Relaxed structures from a DFT study of Ge on Mo's site in free-standing monolayer 2H-MoSe2

They can include metastable forms and reference structures, such as a clean host or a free molecule. Learned potentials proposed many of the starting structures, and made any amorphous part.

A slab (GeMo35Se72, charge +2, net moment 2 μB), relaxed in r2SCAN+rVV10:
108
Lattice="19.822 0 0 -9.911 17.1663 0 0 0 19" pbc="T T F"
Se 6.616 1.912 7.839
Se 9.909 1.911 7.834
Se 13.207 1.913 7.839
Se -1.664 4.84 7.804
Se 1.664 4.836 7.81
Se 4.962 4.773 7.841
Se 8.26 4.771 7.841
Se 11.559 4.77 7.842
Se 14.858 4.77 7.84
Se -3.313 7.64 7.841
Se -0.002 7.65 7.846
Se 3.31 7.643 7.839
Se 6.61 7.628 7.836
Se 9.909 7.626 7.84
Se 13.209 7.629 7.834
Se -4.953 10.48 7.839
Se -1.653 10.495 7.836
Se 1.648 10.493 7.837
Se 4.947 10.478 7.838
Se 8.255 10.479 7.839
Se 11.564 10.479 7.839
Se -6.571 13.316 7.816
Se -3.292 13.344 7.844
Se -0.004 13.349 7.835
Se 3.285 13.342 7.844
Se 6.561 13.31 7.814
Se 9.906 13.342 7.849
Se -4.903 16.195 7.813
Se -1.643 16.214 7.84
Se 1.639 16.214 7.841
Se 4.889 16.187 7.805
Se 3.299 1.913 7.853
Se 16.533 1.902 7.856
Se -0.004 2.027 7.875
Se -8.189 16.175 7.879
Se 8.162 16.164 7.875
Mo 9.909 0.01 9.5
Ge 19.809 0.014 9.49
Mo 4.969 2.867 9.5
Mo 8.264 2.862 9.5
Mo 11.556 2.858 9.5
Mo 14.858 2.863 9.5
Mo -1.697 3.009 9.5
Mo 1.703 2.995 9.5
Mo -3.305 5.73 9.5
Mo -0.003 5.733 9.5
Mo 3.305 5.739 9.5
Mo 6.607 5.728 9.5
Mo 9.909 5.722 9.5
Mo 13.215 5.729 9.5
Mo -1.659 8.596 9.5
Mo 1.656 8.594 9.5
Mo 4.961 8.579 9.5
Mo 8.254 8.579 9.5
Mo 11.564 8.577 9.5
Mo 14.855 8.579 9.5
Mo -6.6 11.435 9.5
Mo -3.302 11.437 9.5
Mo -0.003 11.445 9.5
Mo 3.297 11.436 9.5
Mo 6.592 11.432 9.5
Mo 9.91 11.424 9.5
Mo -8.194 14.212 9.5
Mo 8.183 14.2 9.499
Mo -4.948 14.301 9.5
Mo -1.644 14.306 9.5
Mo 1.637 14.304 9.5
Mo 4.942 14.302 9.5
Mo -6.488 17.146 9.5
Mo 6.463 17.13 9.499
Mo -3.295 17.164 9.5
Mo 3.297 17.164 9.5
Se 3.299 1.913 11.148
Se 16.533 1.901 11.144
Se -0.004 2.024 11.12
Se -8.191 16.177 11.117
Se 8.166 16.166 11.117
Se 6.616 1.912 11.162
Se 9.909 1.911 11.165
Se 13.207 1.912 11.161
Se -1.664 4.84 11.196
Se 1.664 4.835 11.19
Se 4.962 4.773 11.16
Se 8.26 4.771 11.16
Se 11.56 4.77 11.158
Se 14.858 4.769 11.159
Se -3.313 7.64 11.159
Se -0.002 7.65 11.155
Se 3.31 7.643 11.162
Se 6.61 7.628 11.165
Se 9.909 7.626 11.16
Se 13.209 7.628 11.166
Se -4.953 10.48 11.161
Se -1.653 10.495 11.165
Se 1.648 10.493 11.164
Se 4.947 10.479 11.162
Se 8.255 10.48 11.161
Se 11.563 10.479 11.161
Se -6.571 13.316 11.184
Se -3.292 13.344 11.156
Se -0.004 13.349 11.165
Se 3.286 13.343 11.155
Se 6.562 13.311 11.185
Se 9.905 13.343 11.15
Se -4.903 16.195 11.187
Se -1.643 16.214 11.16
Se 1.639 16.214 11.158
Se 4.89 16.188 11.194

A slab (GeMo35Se72, charge +2, net moment 2 μB), relaxed in r2SCAN+rVV10:
108
Lattice="19.822 0 0 -9.911 17.1663 0 0 0 19" pbc="T T F"
Se -8.055 16.117 7.678
Se 8.023 16.09 7.697
Se -6.539 13.28 7.807
Se 6.523 13.263 7.806
Se 9.906 13.298 7.798
Se -4.861 16.2 7.825
Se 4.852 16.187 7.831
Se 6.624 1.923 7.902
Se 9.917 1.914 7.905
Se 13.223 1.925 7.916
Se 3.299 1.968 7.919
Se 1.648 4.81 7.939
Se 4.961 4.782 7.923
Se 8.264 4.769 7.912
Se 11.568 4.766 7.917
Se 14.871 4.766 7.929
Se -3.302 7.625 7.926
Se -0.001 7.628 7.941
Se 3.3 7.628 7.92
Se 6.604 7.614 7.902
Se 9.913 7.61 7.898
Se 13.22 7.612 7.902
Se 8.245 10.449 7.866
Se -4.941 10.463 7.889
Se -1.647 10.478 7.905
Se 1.64 10.476 7.906
Se 4.933 10.455 7.888
Se 11.575 10.452 7.866
Se -3.276 13.333 7.883
Se -0.003 13.341 7.894
Se 3.267 13.327 7.886
Se -1.629 16.214 7.894
Se 1.632 16.214 7.899
Se 16.563 1.934 7.966
Se -1.641 4.79 7.951
Se 0.009 1.969 8.062
Ge 9.899 16.88 9.033
Mo -8.2 14.215 9.424
Mo 8.179 14.184 9.432
Mo -6.604 11.438 9.526
Mo 6.594 11.425 9.527
Mo 9.91 11.422 9.5
Mo -4.953 14.302 9.509
Mo 4.944 14.292 9.516
Mo 6.459 17.122 9.502
Mo -6.487 17.159 9.471
Mo -3.287 17.163 9.546
Mo 9.911 0.007 9.563
Mo 4.978 2.869 9.572
Mo 8.271 2.86 9.569
Mo 11.563 2.855 9.574
Mo 14.869 2.864 9.595
Mo -0.002 5.739 9.623
Mo 3.312 5.741 9.595
Mo 6.615 5.725 9.575
Mo 9.914 5.719 9.57
Mo 13.218 5.723 9.579
Mo 16.511 5.73 9.599
Mo -1.657 8.593 9.585
Mo 1.656 8.59 9.584
Mo 4.961 8.575 9.568
Mo 8.257 8.573 9.551
Mo 11.567 8.573 9.551
Mo 14.856 8.579 9.567
Mo -3.303 11.436 9.553
Mo -0.003 11.443 9.566
Mo 3.297 11.43 9.554
Mo -1.645 14.304 9.552
Mo 1.638 14.301 9.554
Mo 3.294 17.159 9.554
Mo -1.66 2.986 9.704
Mo 1.707 2.973 9.652
Se -8.32 16.298 10.931
Se 8.252 16.227 10.957
Se 9.909 13.37 11.102
Se 3.333 1.879 11.219
Se 6.625 1.897 11.224
Se 9.913 1.905 11.234
Se 13.207 1.896 11.233
Se 16.515 1.852 11.246
Se 4.976 4.77 11.242
Se 8.268 4.767 11.233
Se 11.559 4.767 11.233
Se 6.62 7.633 11.23
Se 9.912 7.633 11.218
Se 13.204 7.636 11.232
Se -3.321 7.654 11.243
Se 3.319 7.651 11.246
Se -4.969 10.499 11.209
Se -1.66 10.507 11.232
Se 1.653 10.503 11.232
Se 4.961 10.489 11.212
Se 8.267 10.494 11.186
Se 11.553 10.498 11.186
Se 3.302 13.344 11.196
Se 6.599 13.334 11.179
Se -6.617 13.361 11.17
Se -3.315 13.355 11.193
Se -0.005 13.353 11.222
Se -4.939 16.194 11.192
Se -1.65 16.209 11.217
Se 1.644 16.207 11.218
Se 4.911 16.169 11.215
Se 0.007 2.09 11.317
Se 1.683 4.849 11.307
Se 14.853 4.77 11.253
Se -1.68 4.877 11.322
Se 0 7.669 11.256

A slab (GeMo35Se72, charge +2), relaxed in r2SCAN+rVV10:
108
Lattice="19.822 0 0 -9.911 17.1663 0 0 0 19" pbc="T T F"
Se 6.613 1.909 7.842
Se 9.909 1.91 7.835
Se 13.204 1.908 7.842
Se -1.667 4.84 7.807
Se 1.662 4.84 7.808
Se 4.96 4.772 7.842
Se 8.259 4.768 7.841
Se 11.558 4.768 7.842
Se 14.857 4.772 7.842
Se -3.313 7.642 7.839
Se -0.003 7.649 7.846
Se 3.308 7.642 7.839
Se 6.609 7.625 7.835
Se 9.909 7.625 7.842
Se 13.208 7.625 7.835
Se -4.949 10.475 7.839
Se -1.65 10.491 7.835
Se 1.645 10.491 7.835
Se 4.944 10.475 7.839
Se 8.255 10.48 7.842
Se 11.561 10.48 7.842
Se -6.552 13.302 7.807
Se -3.288 13.339 7.845
Se -0.003 13.344 7.835
Se 3.282 13.339 7.846
Se 6.547 13.302 7.807
Se -4.888 16.185 7.807
Se -1.638 16.209 7.839
Se 1.633 16.209 7.839
Se 4.882 16.185 7.807
Se 3.294 1.901 7.86
Se 16.524 1.901 7.86
Se -0.003 2.017 7.881
Se 9.908 13.358 7.859
Se -8.165 16.154 7.881
Se 8.159 16.155 7.881
Mo 9.908 0.007 9.5
Mo 4.961 2.864 9.5
Mo 8.263 2.858 9.5
Mo 11.554 2.858 9.501
Mo 14.856 2.863 9.501
Mo -1.693 3.003 9.5
Mo 1.687 3.002 9.499
Mo -3.308 5.738 9.501
Mo -0.003 5.734 9.5
Mo 3.303 5.739 9.5
Mo 6.607 5.726 9.5
Mo 9.908 5.72 9.501
Mo 13.21 5.726 9.501
Mo -1.661 8.595 9.501
Mo 1.656 8.595 9.501
Mo 4.961 8.576 9.501
Mo 8.253 8.577 9.501
Mo 11.565 8.576 9.501
Mo 14.855 8.576 9.501
Mo -6.595 11.432 9.5
Mo -3.297 11.43 9.5
Mo -0.003 11.442 9.501
Mo 3.292 11.43 9.501
Mo 6.59 11.432 9.5
Mo 9.908 11.433 9.5
Mo -8.157 14.198 9.499
Mo 8.151 14.198 9.5
Mo -4.947 14.297 9.5
Mo -1.639 14.302 9.5
Mo 1.634 14.302 9.501
Mo 4.941 14.296 9.5
Mo -6.467 17.126 9.499
Mo 6.461 17.126 9.5
Mo -3.289 17.156 9.5
Mo 3.285 17.157 9.501
Ge 9.908 17.164 9.481
Se 3.294 1.901 11.14
Se 16.524 1.901 11.141
Se -0.003 2.011 11.11
Se 9.909 13.359 11.141
Se -8.17 16.158 11.11
Se 8.165 16.157 11.109
Se 6.613 1.908 11.159
Se 9.908 1.91 11.166
Se 13.204 1.908 11.159
Se -1.667 4.839 11.193
Se 1.662 4.839 11.192
Se 4.96 4.772 11.159
Se 8.259 4.768 11.16
Se 11.558 4.768 11.159
Se 14.857 4.772 11.159
Se -3.313 7.642 11.162
Se -0.003 7.648 11.155
Se 3.308 7.642 11.162
Se 6.609 7.625 11.166
Se 9.909 7.625 11.159
Se 13.208 7.625 11.166
Se -4.949 10.476 11.162
Se -1.65 10.491 11.167
Se 1.645 10.491 11.166
Se 4.944 10.475 11.162
Se 8.255 10.48 11.159
Se 11.561 10.48 11.159
Se -6.553 13.303 11.193
Se -3.288 13.339 11.155
Se -0.003 13.345 11.166
Se 3.283 13.339 11.155
Se 6.548 13.302 11.193
Se -4.889 16.185 11.192
Se -1.639 16.209 11.162
Se 1.633 16.209 11.162
Se 4.884 16.185 11.193

A slab (GeMo35Se72, charge +2, net moment 4 μB), relaxed in r2SCAN+rVV10:
108
Lattice="19.822 0 0 -9.911 17.1663 0 0 0 19" pbc="T T F"
Se -8.049 16.123 7.691
Se 8.048 16.122 7.69
Se 8.249 10.462 7.841
Se 11.571 10.462 7.841
Se -6.54 13.281 7.787
Se 6.538 13.28 7.786
Se 9.91 13.318 7.79
Se -4.859 16.192 7.802
Se 4.857 16.193 7.801
Se 6.618 1.92 7.865
Se 9.91 1.915 7.862
Se 13.202 1.921 7.865
Se 3.298 1.951 7.885
Se 16.522 1.951 7.884
Se -1.64 4.786 7.894
Se 1.638 4.786 7.895
Se 4.956 4.783 7.886
Se 8.26 4.773 7.876
Se 11.56 4.773 7.875
Se 14.864 4.783 7.885
Se -3.302 7.619 7.889
Se -0.001 7.621 7.912
Se 3.3 7.619 7.889
Se 6.603 7.621 7.868
Se 9.91 7.621 7.862
Se 13.217 7.621 7.868
Se -4.941 10.464 7.859
Se -1.646 10.474 7.873
Se 1.644 10.474 7.873
Se 4.939 10.463 7.859
Se -3.276 13.328 7.854
Se -0.001 13.337 7.858
Se 3.274 13.327 7.853
Se -1.628 16.209 7.857
Se 1.626 16.209 7.856
Se -0.001 1.876 8.11
Ge 9.91 16.792 9.128
Mo -8.181 14.213 9.422
Mo 8.179 14.212 9.422
Mo 9.91 0.007 9.523
Mo 4.974 2.872 9.536
Mo 8.267 2.859 9.53
Mo 11.554 2.859 9.529
Mo 14.847 2.872 9.536
Mo 6.61 5.728 9.538
Mo 9.91 5.729 9.533
Mo 13.211 5.728 9.538
Mo 4.961 8.578 9.536
Mo 8.256 8.577 9.52
Mo 11.564 8.577 9.52
Mo 14.859 8.578 9.536
Mo -6.6 11.434 9.501
Mo -3.3 11.43 9.523
Mo -0.001 11.441 9.532
Mo 3.298 11.43 9.523
Mo 6.598 11.434 9.5
Mo 9.91 11.431 9.48
Mo -4.946 14.295 9.487
Mo -1.641 14.299 9.518
Mo 1.639 14.299 9.518
Mo 4.944 14.295 9.485
Mo -6.473 17.159 9.456
Mo -3.28 17.159 9.511
Mo 3.278 17.159 9.511
Mo 6.472 17.159 9.455
Mo -1.715 2.97 9.619
Mo 1.713 2.97 9.62
Mo -3.297 5.723 9.558
Mo -0.001 5.716 9.588
Mo 3.295 5.724 9.558
Mo -1.659 8.585 9.55
Mo 1.657 8.585 9.55
Se -8.249 16.263 10.971
Se 8.247 16.263 10.97
Se 9.91 13.377 11.087
Se 3.341 1.876 11.19
Se 6.624 1.9 11.186
Se 9.91 1.906 11.193
Se 13.197 1.9 11.186
Se 16.479 1.875 11.189
Se 4.971 4.771 11.204
Se 8.266 4.768 11.192
Se 11.555 4.768 11.192
Se 14.849 4.77 11.204
Se -3.319 7.643 11.208
Se 3.318 7.643 11.208
Se 6.617 7.635 11.197
Se 9.91 7.637 11.187
Se 13.204 7.635 11.196
Se -0.001 7.655 11.216
Se -4.963 10.493 11.182
Se -1.655 10.499 11.199
Se 1.653 10.499 11.199
Se 4.961 10.493 11.181
Se 8.266 10.498 11.16
Se 11.554 10.497 11.161
Se -6.599 13.345 11.156
Se -3.305 13.348 11.165
Se 3.303 13.348 11.164
Se 6.597 13.346 11.155
Se -0.001 13.351 11.188
Se -4.918 16.189 11.168
Se -1.642 16.207 11.18
Se 1.641 16.207 11.18
Se 4.916 16.189 11.167
Se -0.001 2.136 11.31
Se -1.672 4.838 11.288
Se 1.67 4.839 11.288

A slab (GeMo35Se72, net moment 2 μB), relaxed in r2SCAN+rVV10:
108
Lattice="19.822 0 0 -9.911 17.1663 0 0 0 19" pbc="T T F"
Se 6.618 1.907 7.845
Se 9.913 1.91 7.841
Se 13.209 1.906 7.844
Se -1.66 4.836 7.815
Se 1.666 4.838 7.818
Se 4.961 4.778 7.845
Se 8.263 4.77 7.843
Se 11.564 4.77 7.844
Se 14.866 4.775 7.845
Se -3.306 7.646 7.839
Se 3.309 7.648 7.838
Se 6.611 7.629 7.841
Se 9.913 7.629 7.844
Se 13.215 7.629 7.841
Se 0.002 7.652 7.845
Se -4.942 10.479 7.839
Se -1.646 10.493 7.837
Se 1.648 10.494 7.838
Se 4.943 10.479 7.838
Se 8.256 10.485 7.844
Se 11.568 10.486 7.845
Se -6.552 13.309 7.815
Se -3.283 13.341 7.845
Se 0.001 13.346 7.838
Se 3.284 13.34 7.844
Se 6.553 13.306 7.816
Se -4.888 16.19 7.818
Se -1.632 16.207 7.838
Se 1.636 16.207 7.838
Se 4.89 16.188 7.816
Se 3.308 1.909 7.862
Se 16.523 1.906 7.863
Se 0.005 2.006 7.888
Se 9.912 13.356 7.863
Se -8.172 16.167 7.888
Se 8.169 16.16 7.886
Ge 0 -0.001 9.497
Mo 9.913 0 9.5
Mo 4.968 2.868 9.5
Mo 8.267 2.862 9.5
Mo 11.561 2.861 9.5
Mo 14.858 2.866 9.5
Mo -1.686 2.99 9.5
Mo 1.694 2.988 9.5
Mo -3.302 5.75 9.5
Mo 0.002 5.747 9.5
Mo 6.613 5.727 9.5
Mo 9.913 5.723 9.5
Mo 13.215 5.727 9.5
Mo 3.307 5.755 9.5
Mo -4.955 8.583 9.5
Mo -1.654 8.597 9.5
Mo 1.658 8.597 9.5
Mo 4.957 8.584 9.5
Mo 8.259 8.581 9.5
Mo 11.567 8.58 9.5
Mo -6.582 11.431 9.5
Mo -3.292 11.434 9.5
Mo 0.001 11.444 9.5
Mo 3.295 11.434 9.5
Mo 6.583 11.428 9.5
Mo 9.911 11.434 9.5
Mo -8.164 14.211 9.5
Mo 8.165 14.209 9.5
Mo -4.933 14.294 9.5
Mo -1.636 14.302 9.5
Mo 1.639 14.301 9.5
Mo 4.933 14.292 9.5
Mo -6.476 17.139 9.5
Mo 6.477 17.132 9.5
Mo -3.273 17.152 9.5
Mo 3.278 17.153 9.5
Se 3.307 1.909 11.138
Se 16.523 1.906 11.137
Se 0.005 2.004 11.11
Se 9.912 13.356 11.137
Se -8.173 16.168 11.11
Se 8.171 16.16 11.112
Se 6.618 1.907 11.155
Se 9.913 1.91 11.159
Se 13.209 1.906 11.156
Se -1.66 4.836 11.185
Se 1.666 4.837 11.183
Se 4.961 4.777 11.155
Se 8.263 4.77 11.157
Se 11.564 4.77 11.157
Se 14.866 4.775 11.155
Se -3.306 7.646 11.162
Se 3.309 7.648 11.163
Se 6.611 7.629 11.159
Se 9.913 7.629 11.157
Se 13.215 7.629 11.16
Se 0.002 7.652 11.156
Se -4.942 10.48 11.162
Se -1.646 10.493 11.163
Se 1.648 10.494 11.163
Se 4.943 10.479 11.162
Se 8.256 10.485 11.156
Se 11.568 10.486 11.155
Se -6.553 13.31 11.185
Se -3.283 13.341 11.156
Se 0.001 13.346 11.163
Se 3.284 13.34 11.156
Se 6.553 13.306 11.184
Se -4.889 16.19 11.182
Se -1.632 16.207 11.163
Se 1.636 16.207 11.162
Se 4.89 16.188 11.184

A slab (GeMo35Se72, net moment 2 μB), relaxed in r2SCAN+rVV10:
108
Lattice="19.822 0 0 -9.911 17.1663 0 0 0 19" pbc="T T F"
Se 0.044 2.137 7.644
Se 8.078 16.057 7.643
Se 16.46 1.942 7.741
Se 13.175 1.913 7.823
Se -1.677 4.843 7.781
Se 14.841 4.802 7.823
Se 1.684 4.861 7.797
Se -3.315 7.66 7.844
Se -0.004 7.665 7.843
Se 3.273 13.338 7.842
Se 6.544 13.277 7.797
Se 1.622 16.208 7.843
Se 4.881 16.198 7.782
Se 3.325 1.848 7.925
Se 6.607 1.894 7.892
Se 9.893 1.908 7.864
Se 4.965 4.758 7.875
Se 8.254 4.767 7.876
Se 11.546 4.779 7.855
Se 3.313 7.648 7.857
Se 6.611 7.627 7.869
Se 9.91 7.635 7.876
Se 13.205 7.647 7.864
Se -4.953 10.501 7.885
Se -1.657 10.505 7.866
Se 1.644 10.496 7.854
Se 4.944 10.472 7.857
Se 8.273 10.487 7.876
Se 11.574 10.498 7.893
Se -0.014 13.35 7.866
Se -6.585 13.365 7.929
Se -3.306 13.353 7.906
Se 9.974 13.362 7.925
Se -4.956 16.187 7.929
Se -1.658 16.206 7.884
Se -8.344 16.261 8.181
Ge 19.325 0.284 9.129
Mo 16.44 0.025 9.386
Mo 18.11 2.919 9.386
Mo 9.914 0.001 9.524
Mo 4.967 2.863 9.549
Mo 8.259 2.86 9.536
Mo 11.553 2.866 9.506
Mo 14.847 2.874 9.452
Mo 1.69 2.988 9.454
Mo -3.309 5.74 9.48
Mo -0.002 5.738 9.473
Mo 3.304 5.746 9.513
Mo 6.605 5.727 9.531
Mo 9.908 5.724 9.527
Mo 13.206 5.73 9.506
Mo -4.955 8.581 9.525
Mo -1.657 8.591 9.51
Mo 1.652 8.593 9.512
Mo 4.956 8.583 9.524
Mo 8.254 8.582 9.531
Mo 11.564 8.585 9.537
Mo -3.293 11.436 9.547
Mo 0.002 11.444 9.524
Mo 3.296 11.44 9.511
Mo 6.587 11.431 9.513
Mo 9.915 11.433 9.55
Mo 8.169 14.208 9.454
Mo -1.638 14.301 9.546
Mo 1.644 14.307 9.51
Mo 4.942 14.3 9.473
Mo 3.287 17.163 9.48
Mo -6.588 11.431 9.564
Mo -4.929 14.29 9.598
Mo -3.282 17.157 9.563
Mo -8.171 14.242 9.666
Mo -6.509 17.122 9.666
Se 0.048 1.878 10.97
Se 8.306 16.183 10.972
Se 13.226 1.91 11.136
Se 16.523 1.907 11.07
Se -1.658 4.745 11.113
Se 14.87 4.759 11.136
Se 4.974 16.231 11.113
Se 3.275 1.948 11.194
Se 6.618 1.914 11.207
Se 9.923 1.911 11.181
Se 1.637 4.814 11.164
Se 4.949 4.784 11.187
Se 8.26 4.773 11.188
Se 11.568 4.766 11.172
Se -3.299 7.615 11.167
Se -0.007 7.625 11.154
Se 3.299 7.641 11.178
Se 6.603 7.631 11.189
Se 9.907 7.627 11.189
Se 13.218 7.618 11.182
Se -4.935 10.462 11.205
Se -1.636 10.477 11.188
Se 1.654 10.49 11.178
Se 4.943 10.489 11.178
Se 8.242 10.488 11.188
Se 11.562 10.478 11.209
Se -3.259 13.327 11.223
Se 0.02 13.346 11.188
Se 6.561 13.341 11.163
Se 3.305 13.361 11.153
Se 9.862 13.356 11.195
Se -1.615 16.21 11.204
Se 1.668 16.216 11.167
Se -6.533 13.279 11.286
Se -4.855 16.185 11.285
Se -8.087 16.114 11.357

A slab (GeMo35Se72), relaxed in r2SCAN+rVV10:
108
Lattice="19.822 0 0 -9.911 17.1663 0 0 0 19" pbc="T T F"
Se 6.605 1.905 7.844
Se 9.909 1.909 7.839
Se 13.202 1.906 7.84
Se 16.511 1.919 7.848
Se -1.663 4.827 7.822
Se 4.952 4.768 7.844
Se 8.256 4.767 7.842
Se 11.56 4.769 7.84
Se 14.862 4.773 7.847
Se 1.661 4.859 7.803
Se -3.309 7.645 7.834
Se 6.607 7.626 7.839
Se 9.91 7.626 7.84
Se 13.212 7.627 7.837
Se -0.002 7.655 7.843
Se 3.309 7.65 7.837
Se -4.945 10.478 7.833
Se -1.647 10.493 7.833
Se 1.65 10.497 7.833
Se 4.946 10.484 7.834
Se 8.251 10.479 7.839
Se 11.565 10.483 7.845
Se -6.563 13.313 7.821
Se -3.282 13.336 7.841
Se 0.005 13.346 7.832
Se 3.293 13.345 7.838
Se 6.575 13.318 7.828
Se 9.917 13.337 7.846
Se -4.873 16.175 7.802
Se -1.631 16.206 7.837
Se 1.642 16.207 7.834
Se 4.91 16.201 7.827
Se 3.27 1.888 7.884
Se 0.012 2.026 7.891
Se -8.152 16.163 7.887
Se 8.211 16.185 7.897
Ge 0.033 0.018 9.506
Mo 9.915 -0.001 9.496
Mo 4.955 2.86 9.5
Mo 8.258 2.857 9.498
Mo 11.557 2.862 9.497
Mo 14.85 2.858 9.499
Mo 1.66 3.039 9.503
Mo 18.097 2.97 9.502
Mo 6.604 5.723 9.498
Mo 9.908 5.72 9.497
Mo 13.21 5.727 9.498
Mo -3.302 5.753 9.499
Mo 0.006 5.75 9.5
Mo 3.301 5.751 9.499
Mo -4.957 8.582 9.497
Mo -1.658 8.598 9.497
Mo 1.656 8.602 9.497
Mo 4.957 8.587 9.497
Mo 8.257 8.577 9.497
Mo 11.565 8.576 9.497
Mo -6.58 11.429 9.497
Mo -3.294 11.431 9.496
Mo 0.002 11.445 9.495
Mo 3.297 11.44 9.496
Mo 6.587 11.426 9.497
Mo 9.901 11.431 9.498
Mo 8.213 14.232 9.5
Mo 11.618 14.189 9.5
Mo -4.928 14.296 9.498
Mo -1.634 14.299 9.496
Mo 1.645 14.301 9.495
Mo 4.938 14.295 9.497
Mo -6.451 17.083 9.502
Mo -3.28 17.149 9.498
Mo 3.278 17.157 9.497
Mo 6.52 17.16 9.5
Se 3.272 1.888 11.119
Se 0.013 2.028 11.118
Se 11.566 10.482 11.149
Se -8.149 16.163 11.117
Se 8.21 16.184 11.104
Se 6.607 1.904 11.153
Se 9.909 1.907 11.155
Se 13.2 1.905 11.156
Se 16.509 1.919 11.153
Se -1.663 4.829 11.178
Se 4.953 4.769 11.154
Se 8.257 4.767 11.153
Se 11.559 4.769 11.154
Se 14.861 4.774 11.15
Se 1.662 4.862 11.198
Se -3.308 7.647 11.16
Se 6.607 7.627 11.156
Se 9.91 7.626 11.154
Se 13.212 7.628 11.157
Se -0.002 7.658 11.152
Se 3.309 7.652 11.158
Se -4.943 10.478 11.159
Se -1.646 10.494 11.158
Se 1.65 10.498 11.159
Se 4.945 10.484 11.159
Se 8.25 10.479 11.155
Se -6.561 13.312 11.175
Se -3.281 13.335 11.151
Se 0.005 13.346 11.158
Se 3.292 13.344 11.154
Se 6.573 13.317 11.168
Se 9.917 13.335 11.153
Se -4.87 16.174 11.197
Se -1.63 16.205 11.157
Se 1.641 16.206 11.159
Se 4.908 16.199 11.169

A slab (GeMo35Se72, charge +1, net moment 1 μB), relaxed in r2SCAN+rVV10:
108
Lattice="19.822 0 0 -9.911 17.1663 0 0 0 19" pbc="T T F"
Se 6.619 1.91 7.842
Se 9.913 1.91 7.839
Se 13.206 1.908 7.842
Se -1.661 4.828 7.813
Se 1.666 4.835 7.811
Se 4.964 4.776 7.841
Se 8.264 4.77 7.841
Se 11.563 4.77 7.842
Se 14.861 4.774 7.843
Se -3.309 7.641 7.839
Se 0.001 7.648 7.846
Se 3.31 7.644 7.838
Se 6.612 7.629 7.837
Se 9.913 7.627 7.842
Se 13.213 7.628 7.837
Se -4.947 10.48 7.839
Se -1.649 10.492 7.837
Se 1.648 10.493 7.837
Se 4.947 10.48 7.839
Se 8.256 10.481 7.841
Se 11.565 10.482 7.843
Se -6.56 13.313 7.814
Se -3.288 13.343 7.847
Se 0 13.347 7.838
Se 3.288 13.342 7.845
Se 6.561 13.311 7.817
Se -4.891 16.191 7.812
Se -1.635 16.21 7.839
Se 1.639 16.21 7.84
Se 4.897 16.192 7.817
Se 3.305 1.908 7.86
Se 16.518 1.91 7.858
Se 0.006 2.003 7.882
Se 9.914 13.349 7.857
Se -8.174 16.17 7.883
Se 8.18 16.166 7.883
Ge 0.006 0.004 9.498
Mo 9.912 0.005 9.501
Mo 4.971 2.869 9.499
Mo 8.267 2.861 9.5
Mo 11.56 2.861 9.501
Mo 14.852 2.866 9.501
Mo -1.698 2.984 9.501
Mo 1.695 2.993 9.5
Mo -3.303 5.74 9.5
Mo 0.003 5.735 9.5
Mo 3.307 5.744 9.499
Mo 6.612 5.728 9.499
Mo 9.913 5.722 9.5
Mo 13.214 5.728 9.5
Mo -1.656 8.594 9.5
Mo 1.658 8.594 9.499
Mo 4.961 8.581 9.499
Mo 8.258 8.579 9.5
Mo 11.568 8.579 9.5
Mo 14.862 8.58 9.5
Mo -6.591 11.435 9.501
Mo -3.297 11.434 9.5
Mo 0 11.444 9.5
Mo 3.297 11.436 9.5
Mo 6.593 11.431 9.5
Mo 9.908 11.428 9.501
Mo -8.176 14.203 9.501
Mo 8.177 14.21 9.501
Mo -4.943 14.301 9.501
Mo -1.639 14.304 9.501
Mo 1.641 14.303 9.501
Mo 4.94 14.296 9.501
Mo -6.471 17.137 9.501
Mo 6.484 17.141 9.501
Mo -3.283 17.158 9.5
Mo 3.286 17.159 9.502
Se 3.306 1.909 11.14
Se 16.519 1.91 11.145
Se 0.007 2.003 11.118
Se 9.914 13.348 11.145
Se -8.173 16.17 11.118
Se 8.181 16.167 11.118
Se 6.618 1.91 11.158
Se 9.912 1.911 11.162
Se 13.205 1.909 11.161
Se -1.66 4.829 11.187
Se 1.667 4.835 11.188
Se 4.964 4.777 11.157
Se 8.263 4.77 11.158
Se 11.562 4.77 11.158
Se 14.861 4.774 11.158
Se -3.308 7.642 11.161
Se 0.001 7.648 11.153
Se 3.311 7.644 11.161
Se 6.611 7.628 11.161
Se 9.912 7.627 11.158
Se 13.213 7.628 11.163
Se -4.947 10.479 11.161
Se -1.649 10.492 11.163
Se 1.648 10.492 11.163
Se 4.947 10.479 11.161
Se 8.256 10.48 11.16
Se 11.565 10.482 11.158
Se -6.56 13.313 11.188
Se -3.288 13.342 11.154
Se 0 13.347 11.163
Se 3.287 13.341 11.157
Se 6.561 13.31 11.185
Se -4.891 16.192 11.189
Se -1.636 16.211 11.162
Se 1.638 16.21 11.162
Se 4.897 16.192 11.186
